Relaxed crystal structures

VCoB8 (P21212), relaxed in r2SCAN:
{"group": "P2_12_12", "cell": {"a": 4.74, "b": 5.403, "c": 5.803}, "sites": [["V", "2a", 0, 0, 0.1392], ["Co", "2a", 0, 0, 0.6025], ["B", "4c", 0.1492, 0.627, 0.1238], ["B", "4c", 0.2396, 0.315, 0.1258], ["B", "4c", 0.1457, 0.6193, 0.6275], ["B", "4c", 0.2345, 0.3087, 0.6268]]}

Ti5Co2B12 (Immm), relaxed in r2SCAN:
{"group": "Immm", "cell": {"a": 3.169, "b": 33.125, "c": 3.014}, "sites": [["Ti", "2a", 0, 0, 0], ["Ti", "4h", 0, 0.0792, 0.5], ["Ti", "4g", 0, 0.1587, 0], ["Co", "4h", 0, 0.2263, 0.5], ["B", "4g", 0, 0.4735, 0], ["B", "4h", 0, 0.4471, 0.5], ["B", "4h", 0, 0.3942, 0.5], ["B", "4g", 0, 0.3677, 0], ["B", "4g", 0, 0.3143, 0], ["B", "4h", 0, 0.2864, 0.5]]}

V4Co2BeB12 (Immm), relaxed in r2SCAN:
{"group": "Immm", "cell": {"a": 2.997, "b": 32.709, "c": 2.961}, "sites": [["Be", "2a", 0, 0, 0], ["V", "4h", 0, 0.0782, 0.5], ["V", "4g", 0, 0.1561, 0], ["Co", "4h", 0, 0.2257, 0.5], ["B", "4g", 0, 0.4743, 0], ["B", "4h", 0, 0.449, 0.5], ["B", "4h", 0, 0.3959, 0.5], ["B", "4g", 0, 0.3691, 0], ["B", "4g", 0, 0.3163, 0], ["B", "4h", 0, 0.2873, 0.5]]}

V2CoBeB6 (Amm2), relaxed in r2SCAN:
{"group": "Amm2", "cell": {"a": 2.952, "b": 2.99, "c": 17.337}, "sites": [["Co", "2a", 0, 0, 0], ["V", "2b", 0.5, 0, 0.1328], ["V", "2a", 0, 0, 0.2805], ["Be", "2b", 0.5, 0, 0.4126], ["B", "2b", 0.5, 0, 0.5284], ["B", "2a", 0, 0, 0.581], ["B", "2a", 0, 0, 0.6812], ["B", "2b", 0.5, 0, 0.7311], ["B", "2b", 0.5, 0, 0.832], ["B", "2a", 0, 0, 0.8809]]}

V4Co2AlB12 (Immm), relaxed in r2SCAN:
{"group": "Immm", "cell": {"a": 3.033, "b": 32.838, "c": 2.971}, "sites": [["Al", "2a", 0, 0, 0], ["V", "4h", 0, 0.0793, 0.5], ["V", "4g", 0, 0.1566, 0], ["Co", "4h", 0, 0.2258, 0.5], ["B", "4g", 0, 0.4736, 0], ["B", "4h", 0, 0.4473, 0.5], ["B", "4h", 0, 0.3947, 0.5], ["B", "4g", 0, 0.3682, 0], ["B", "4g", 0, 0.3156, 0], ["B", "4h", 0, 0.287, 0.5]]}

TiV3Co2AlB12 (Imm2), relaxed in r2SCAN:
{"group": "Imm2", "cell": {"a": 3.069, "b": 2.979, "c": 32.873}, "sites": [["V", "2a", 0, 0, 0], ["Al", "2b", 0, 0.5, 0.0787], ["Ti", "2b", 0, 0.5, 0.9218], ["V", "2a", 0, 0, 0.1582], ["V", "2a", 0, 0, 0.8416], ["Co", "2b", 0, 0.5, 0.2251], ["Co", "2b", 0, 0.5, 0.7736], ["B", "2a", 0, 0, 0.5267], ["B", "2b", 0, 0.5, 0.5529], ["B", "2b", 0, 0.5, 0.6057], ["B", "2a", 0, 0, 0.6318], ["B", "2a", 0, 0, 0.6844], ["B", "2b", 0, 0.5, 0.713], ["B", "2a", 0, 0, 0.4744], ["B", "2b", 0, 0.5, 0.4476], ["B", "2b", 0, 0.5, 0.3941], ["B", "2a", 0, 0, 0.3676], ["B", "2a", 0, 0, 0.315], ["B", "2b", 0, 0.5, 0.2866]]}

LiV4Co2B12 (Immm), relaxed in r2SCAN:
{"group": "Immm", "cell": {"a": 3.01, "b": 32.898, "c": 2.968}, "sites": [["Li", "2a", 0, 0, 0], ["V", "4h", 0, 0.0794, 0.5], ["V", "4g", 0, 0.1573, 0], ["Co", "4h", 0, 0.2259, 0.5], ["B", "4g", 0, 0.4734, 0], ["B", "4h", 0, 0.4477, 0.5], ["B", "4h", 0, 0.395, 0.5], ["B", "4g", 0, 0.3685, 0], ["B", "4g", 0, 0.3159, 0], ["B", "4h", 0, 0.2871, 0.5]]}

LiV2Cr2Co2B12 (Immm), relaxed in r2SCAN:
{"group": "Immm", "cell": {"a": 3.017, "b": 32.822, "c": 2.958}, "sites": [["Li", "2a", 0, 0, 0], ["Cr", "4h", 0, 0.0785, 0.5], ["V", "4g", 0, 0.1575, 0], ["Co", "4h", 0, 0.2256, 0.5], ["B", "4g", 0, 0.4733, 0], ["B", "4h", 0, 0.4477, 0.5], ["B", "4h", 0, 0.3953, 0.5], ["B", "4g", 0, 0.3687, 0], ["B", "4g", 0, 0.316, 0], ["B", "4h", 0, 0.2871, 0.5]]}

LiV2Cr2Co2B12 (Immm), no spin, relaxed in r2SCAN:
{"group": "Immm", "cell": {"a": 2.966, "b": 32.864, "c": 2.958}, "sites": [["Li", "2a", 0, 0, 0], ["Cr", "4h", 0, 0.0795, 0.5], ["V", "4g", 0, 0.1563, 0], ["Co", "4h", 0, 0.2257, 0.5], ["B", "4g", 0, 0.4732, 0], ["B", "4h", 0, 0.448, 0.5], ["B", "4h", 0, 0.3955, 0.5], ["B", "4g", 0, 0.3688, 0], ["B", "4g", 0, 0.3162, 0], ["B", "4h", 0, 0.2873, 0.5]]}

Ti3V2Co2B12 (Immm), relaxed in r2SCAN:
{"group": "Immm", "cell": {"a": 3.1, "b": 33.047, "c": 2.996}, "sites": [["Ti", "2a", 0, 0, 0], ["Ti", "4h", 0, 0.0798, 0.5], ["V", "4g", 0, 0.1586, 0], ["Co", "4h", 0, 0.226, 0.5], ["B", "4g", 0, 0.4734, 0], ["B", "4h", 0, 0.4466, 0.5], ["B", "4h", 0, 0.3933, 0.5], ["B", "4g", 0, 0.367, 0], ["B", "4g", 0, 0.3147, 0], ["B", "4h", 0, 0.2865, 0.5]]}

Ti4VCo2B12 (Immm), relaxed in r2SCAN:
{"group": "Immm", "cell": {"a": 3.136, "b": 33.053, "c": 3.008}, "sites": [["V", "2a", 0, 0, 0], ["Ti", "4h", 0, 0.0782, 0.5], ["Ti", "4g", 0, 0.1583, 0], ["Co", "4h", 0, 0.2261, 0.5], ["B", "4g", 0, 0.4741, 0], ["B", "4h", 0, 0.4479, 0.5], ["B", "4h", 0, 0.3949, 0.5], ["B", "4g", 0, 0.3683, 0], ["B", "4g", 0, 0.3147, 0], ["B", "4h", 0, 0.2865, 0.5]]}
